Relaxed structures: R32 Ni3S2(10-11) on F-43m BN(100)

4 cells of Ni3S2(10-11) on 10 of BN(100), with [01-1-1] along [02-1]; the film is strained by +0.9% and −0.1% in the plane and −0.3% along its normal. The learned potential PET-MAD placed the film on the substrate, for up to three pairs of terminations. DFT then relaxed up to 6 Å on each side of the interface, with the rest of the substrate held and the rest of the film rigid, and the same atoms of each slab alone.

The strained slab of R32 Ni3S2(10-11) alone (36 Ni and 24 S atoms), relaxed in r2SCAN+rVV10:
60
Lattice="-2.5531 7.6592 0 -7.6592 -2.5531 0 0 0 24" pbc="T T F"
S -5.373 -0.59 6.962
S -1.543 0.686 6.962
S -6.649 3.24 6.962
S -2.82 4.516 6.962
Ni -5.206 1.596 7.09
Ni -1.377 2.873 7.09
Ni -6.483 5.426 7.09
Ni -2.653 6.702 7.09
Ni -7.278 -1.285 7.956
Ni -3.449 -0.008 7.956
Ni -8.555 2.545 7.956
Ni -4.725 3.821 7.956
Ni -5.716 0.253 9.045
S -7.927 0.613 8.97
Ni -1.887 1.53 9.045
S -4.098 1.89 8.97
Ni -6.993 4.083 9.045
S -9.204 4.443 8.97
Ni -3.163 5.36 9.045
S -5.374 5.72 8.97
S -5.325 -0.632 11.025
S -1.496 0.644 11.025
Ni -5.023 1.613 10.974
Ni -1.193 2.89 10.974
S -6.602 3.197 11.025
S -2.772 4.474 11.025
Ni -6.3 5.443 10.974
Ni -2.47 6.72 10.974
Ni -7.231 -1.276 12.002
Ni -3.401 0.001 12.002
Ni -8.507 2.554 12.002
Ni -4.678 3.831 12.002
Ni -5.658 0.338 13.022
S -7.871 0.656 12.972
Ni -1.829 1.614 13.022
S -4.042 1.933 12.972
Ni -6.935 4.167 13.022
S -9.148 4.486 12.972
Ni -3.105 5.444 13.022
S -5.318 5.762 12.972
Ni -4.969 1.703 14.944
Ni -1.14 2.979 14.944
Ni -6.246 5.532 14.944
Ni -2.416 6.809 14.944
S -5.313 -0.569 15.017
S -1.484 0.707 15.017
S -6.59 3.26 15.017
S -2.76 4.537 15.017
Ni -7.238 -1.228 16.041
Ni -3.409 0.049 16.041
Ni -8.515 2.602 16.041
Ni -4.685 3.879 16.041
Ni -5.753 0.506 16.896
Ni -1.923 1.783 16.896
Ni -7.029 4.336 16.896
Ni -3.2 5.612 16.896
S -7.921 0.657 17.023
S -4.091 1.933 17.023
S -9.197 4.486 17.023
S -5.367 5.763 17.023

The interface (80 B, 80 N, 36 Ni and 24 S atoms), relaxed in r2SCAN+rVV10:
220
Lattice="-2.5531 7.6592 0 -7.6592 -2.5531 0 0 0 40.32" pbc="T T F"
N -5.109 -1.272 6.861
N -7.662 1.281 6.861
N -2.555 1.281 6.861
N -5.109 3.834 6.861
N -2.556 6.387 6.861
B -6.102 -1.276 7.814
B -4.116 -1.275 7.814
B -8.655 1.277 7.814
B -6.669 1.278 7.814
B -3.549 1.277 7.814
B -1.563 1.278 7.814
B -9.222 3.831 7.814
B -6.102 3.83 7.814
B -4.116 3.831 7.814
B -3.549 6.383 7.814
N -6.384 0 8.64
N -3.83 0 8.64
N -1.278 0 8.64
N -8.937 2.553 8.64
N -6.383 2.553 8.64
N -3.831 2.553 8.64
N -1.277 2.553 8.64
N -8.936 5.106 8.64
N -6.384 5.106 8.64
N -3.83 5.106 8.64
B -7.659 -2.532 9.563
B -7.659 -0.02 9.564
B -5.106 0.021 9.563
B -2.553 -0.02 9.564
B -5.106 2.533 9.564
B -7.659 2.574 9.563
B -2.553 2.574 9.563
B -7.659 5.086 9.564
B -5.106 5.127 9.563
B -2.553 5.086 9.564
N -5.107 -1.276 10.444
N -7.66 1.277 10.444
N -2.554 1.277 10.444
N -5.107 3.83 10.444
N -2.554 6.383 10.444
N -7.66 -1.277 10.454
N -5.107 1.276 10.454
N -7.66 3.829 10.454
N -2.554 3.829 10.454
N -5.107 6.383 10.454
B -6.383 -1.276 11.354
B -3.83 -1.276 11.354
B -6.383 1.276 11.354
B -3.83 1.276 11.354
B -1.276 1.277 11.354
B -8.936 3.83 11.354
B -6.383 3.83 11.354
B -3.83 3.83 11.354
B -1.276 3.83 11.354
B -3.83 6.383 11.354
N -6.383 0 12.256
N -3.83 0 12.256
N -1.276 0 12.256
N -8.936 2.553 12.256
N -6.383 2.553 12.256
N -3.83 2.553 12.256
N -1.276 2.553 12.256
N -8.936 5.106 12.256
N -6.383 5.106 12.256
N -3.83 5.106 12.256
B -7.659 0 13.159
B -5.106 0 13.159
B -2.553 0 13.159
B 0 0 13.159
B -7.659 2.553 13.159
B -5.106 2.553 13.159
B -2.553 2.553 13.159
B -7.659 5.106 13.159
B -5.106 5.106 13.159
B -2.553 5.106 13.159
N -7.659 -1.276 14.062
N -5.106 -1.276 14.062
N -7.659 1.276 14.062
N -5.106 1.277 14.062
N -2.553 1.276 14.062
N -7.659 3.83 14.062
N -5.106 3.83 14.062
N -2.553 3.83 14.062
N -5.106 6.383 14.062
N -2.553 6.383 14.062
B -6.383 -1.276 14.964
B -3.83 -1.276 14.964
B -6.383 1.276 14.964
B -3.83 1.276 14.964
B -1.276 1.277 14.964
B -8.936 3.83 14.964
B -6.383 3.83 14.964
B -3.83 3.83 14.964
B -1.276 3.83 14.964
B -3.83 6.383 14.964
N -6.383 0 15.867
N -3.83 0 15.867
N -1.276 0 15.867
N -8.936 2.553 15.867
N -6.383 2.553 15.867
N -3.83 2.553 15.867
N -1.276 2.553 15.867
N -8.936 5.106 15.867
N -6.383 5.106 15.867
N -3.83 5.106 15.867
B -7.659 0 16.77
B -5.106 0 16.77
B -2.553 0 16.77
B 0 0 16.77
B -7.659 2.553 16.77
B -5.106 2.553 16.77
B -2.553 2.553 16.77
B -7.659 5.106 16.77
B -5.106 5.106 16.77
B -2.553 5.106 16.77
N -7.66 -1.274 17.671
N -5.099 -1.271 17.669
N -7.656 1.269 17.671
N -5.105 1.279 17.681
N -2.557 1.276 17.667
N -7.662 3.832 17.666
N -5.107 3.832 17.669
N -2.551 3.831 17.677
N -5.107 6.382 17.68
N -2.554 6.375 17.665
B -6.364 -1.274 18.567
B -3.845 -1.27 18.585
B -8.917 1.269 18.574
B -6.399 1.291 18.585
B -3.811 1.297 18.586
B -1.294 1.27 18.573
B -8.951 3.824 18.559
B -6.374 3.839 18.565
B -3.841 3.825 18.579
B -3.817 6.367 18.575
N -6.376 -0.011 19.507
N -3.822 0.029 19.512
N -1.28 -0.02 19.474
N -8.938 2.543 19.47
N -1.275 2.536 19.509
N -6.393 2.573 19.464
N -3.819 2.566 19.493
N -8.937 5.103 19.458
N -6.384 5.117 19.494
N -3.83 5.096 19.503
B -7.656 -2.35 20.293
B -7.654 -0.324 20.343
B -2.545 -0.263 20.309
B -5.111 0.309 20.335
B -7.666 2.84 20.293
B -2.539 2.842 20.342
B -7.672 4.83 20.306
B -2.54 4.842 20.332
B -5.133 2.459 20.379
B -5.108 5.301 20.374
N -7.695 3.832 21.232
N -7.658 -1.359 21.286
N -5.24 1.306 21.264
N -2.472 3.846 21.333
N -5.122 6.399 21.284
Ni -4.847 2.688 22.404
Ni -5.873 6.542 23.009
Ni -7.773 -2.076 23.06
Ni -1.773 4.023 23.21
S -9.12 3.724 23.42
S -7.738 0.07 23.512
S -5.183 4.572 23.451
S -3.855 1.029 23.561
Ni -7.147 4.26 24.349
Ni -3.386 5.602 24.276
Ni -1.95 1.768 24.366
Ni -5.82 0.492 24.502
S -2.639 3.712 25.323
Ni -5.556 5.918 25.336
S -5.202 -1.456 25.369
S -1.397 -0.157 25.371
Ni -4.204 2.088 25.441
S -6.472 2.406 25.395
Ni -9.405 4.674 25.355
Ni -8.088 0.873 25.465
Ni -4.326 -1.085 27.373
S -7.854 -0.128 27.439
Ni -0.501 0.204 27.37
S -4.013 1.143 27.439
Ni -5.592 2.764 27.384
S -9.13 3.717 27.408
Ni -1.784 4.06 27.379
S -5.288 4.98 27.408
Ni -5.934 0.498 28.4
Ni -2.104 1.775 28.4
Ni -7.21 4.328 28.4
Ni -3.381 5.604 28.4
S -5.304 -1.402 29.37
S -1.474 -0.125 29.37
Ni -8.16 0.846 29.42
Ni -4.33 2.122 29.42
S -6.58 2.428 29.37
S -2.751 3.705 29.37
Ni -9.436 4.675 29.42
Ni -5.607 5.952 29.42
Ni -4.424 -1.029 31.342
Ni -0.594 0.248 31.342
Ni -5.7 2.801 31.342
Ni -1.871 4.077 31.342
S -7.891 -0.087 31.415
S -4.062 1.189 31.415
S -9.168 3.742 31.415
S -5.338 5.019 31.415
Ni -5.956 0.541 32.439
Ni -2.127 1.818 32.439
Ni -7.233 4.371 32.439
Ni -3.403 5.647 32.439
Ni -8.185 1.037 33.294
Ni -4.356 2.313 33.294
Ni -9.462 4.866 33.294
Ni -5.632 6.143 33.294
S -5.265 -1.371 33.421
S -1.435 -0.095 33.421
S -6.541 2.458 33.421
S -2.712 3.735 33.421
